Relaxed structures from a DFT study of the aqueous cleavage of the Ge-O bond of Ge(OH)2F-OGe(OH)3 (a cluster model of GeO2) by acid hydrolysis with H3O⁺; 3 further explicit waters

They can include metastable forms and fragments. Learned potentials proposed many of the starting structures.

The reactants' complex (1 F, 2 Ge, 14 H and 10 O atoms, charge +1, singlet), relaxed in B3LYP-D4 in a continuum of water:
27
pbc="F F F"
O -1.302 -0.828 -0.909
Ge -0.436 -2.031 0.069
O 0.999 -2.572 -0.828
O -1.57 -3.321 0.468
O 0.199 -1.301 1.552
Ge 0.785 0.312 1.953
O -0.399 1.583 1.654
O 2.364 0.711 1.309
F 1.032 0.255 3.689
O 2.491 -0.294 -1.234
O 0.177 3.005 -0.621
O 0.335 0.906 -2.022
O -2.797 0.672 0.77
H -1.938 -0.299 -0.356
H 0.79 -3.124 -1.601
H -1.162 -4.036 0.986
H -1.302 1.237 1.421
H 2.485 0.371 0.385
H 1.239 0.497 -1.794
H 3.303 -0.327 -1.763
H 2.147 -1.216 -1.17
H -0.566 3.58 -0.862
H -0.052 2.621 0.26
H -0.346 0.263 -1.642
H 0.253 1.795 -1.482
H -3.362 1.363 0.388
H -3.368 0.179 1.381

The products' complex (1 F, 2 Ge, 14 H and 10 O atoms, charge +1, singlet), relaxed in B3LYP-D4 in a continuum of water:
27
pbc="F F F"
O 2.781 -0.027 2.684
Ge 1.279 -0.151 1.765
O 1.509 -1.097 0.3
O 0.889 1.524 1.277
O -0.048 -0.916 2.678
Ge -2.287 -1.247 -0.226
O -0.795 -1.395 -1.142
O -2.172 -1.993 1.35
F -3.546 -2.156 -1.041
O -0.778 2.08 -0.63
O 0.118 0.707 -2.575
O -2.797 0.458 -0.248
O 2.643 0.251 -1.868
H 3.025 -0.857 3.129
H 0.66 -1.272 -0.183
H 0.889 2.166 2.008
H -0.612 -0.661 -1.786
H -1.413 -1.618 1.869
H -1.616 1.563 -0.42
H 3.158 -0.358 -2.421
H -0.128 1.891 0.128
H -0.296 -0.432 3.485
H -0.036 0.97 -3.495
H 1.101 0.561 -2.457
H -3.527 0.664 0.362
H 2.392 -0.271 -1.072
H -0.392 1.618 -1.469

An intermediate (1 F, 2 Ge, 14 H and 10 O atoms, charge +1, singlet), relaxed in B3LYP-D4 in a continuum of water:
27
pbc="F F F"
O 1.643 -1.404 -0.998
Ge 0.83 -1.806 0.535
O -0.807 -2.337 0.086
O 1.724 -2.992 1.496
O 0.588 -0.457 1.623
Ge 0.785 1.305 1.493
O 0.871 2.225 3.011
O 0.489 2.147 -0.075
F 2.59 1.257 1.22
O -1.247 1.177 -1.731
O -1.233 1.388 1.78
O -2.485 -0.215 0.074
O 0.086 -0.515 -3.056
H 2.567 -1.122 -0.895
H -0.831 -2.971 -0.65
H 1.915 -3.809 1.004
H 1.794 2.447 3.216
H -0.567 1.607 -1.107
H -1.842 0.63 -1.119
H 1.331 2.328 -0.526
H -0.714 0.502 -2.319
H -1.625 2.276 1.726
H -1.767 0.791 1.176
H -3.436 -0.398 0.114
H -2.01 -1.085 0.076
H 0.617 -0.121 -3.766
H 0.733 -0.848 -2.387

An intermediate (1 F, 2 Ge, 14 H and 10 O atoms, charge +1, singlet), relaxed in B3LYP-D4 in a continuum of water:
27
pbc="F F F"
O 1.55 0.517 -2.724
Ge 0.001 0.074 -2
O -0.937 1.521 -1.503
O -0.811 -0.891 -3.232
O 0.222 -0.81 -0.481
Ge -1.096 -1.824 0.48
O -2.169 -1.728 -0.963
O 0.114 -3.126 0.686
F -2.385 -2.754 1.437
O -0.786 1.917 1.051
O -1.14 -0.492 1.72
O 2.204 -0.252 0.818
O 1.795 2.261 1.499
H 2.005 1.223 -2.234
H -1.028 2.21 -2.182
H -1.505 -1.405 -2.767
H -3.026 -2.15 -0.793
H -0.258 -3.841 1.227
H 2.221 2.928 0.933
H -0.873 1.886 0.041
H 0.179 2.12 1.249
H -1.803 -0.669 2.408
H -0.953 0.939 1.365
H 1.305 -0.517 0.209
H 3 -0.349 0.267
H 2.043 2.492 2.411
H 2.131 0.719 1.078

An intermediate (1 F, 2 Ge, 14 H and 10 O atoms, charge +1, singlet), relaxed in B3LYP-D4 in a continuum of water:
27
pbc="F F F"
O -0.693 -2.191 0.171
Ge -1.655 -0.822 0.782
O -2.144 -0.96 2.465
O -3.041 -0.631 -0.285
O -0.513 0.558 0.607
Ge 1.1 1.022 1.745
O 0.539 2.709 1.836
O 0.483 -0.241 2.854
F 2.574 1.386 2.75
O 1.413 -1.445 -1.164
O 2.087 0.522 0.315
O 0.497 -0.318 -3.325
O -0.503 1.66 -1.661
H -1.187 -3.015 0.021
H -1.347 -0.765 3.006
H -3.706 -0.014 0.067
H -0.321 2.82 1.4
H 1.071 -0.363 3.617
H 1.72 -0.658 -0.574
H 1.085 -1.048 -2.039
H 0.607 -1.835 -0.696
H -0.522 1.008 -0.335
H 3.038 0.6 0.499
H -0.149 -0.854 -3.815
H 1.165 -0.054 -3.979
H -1.396 1.923 -1.932
H -0.202 1.004 -2.332
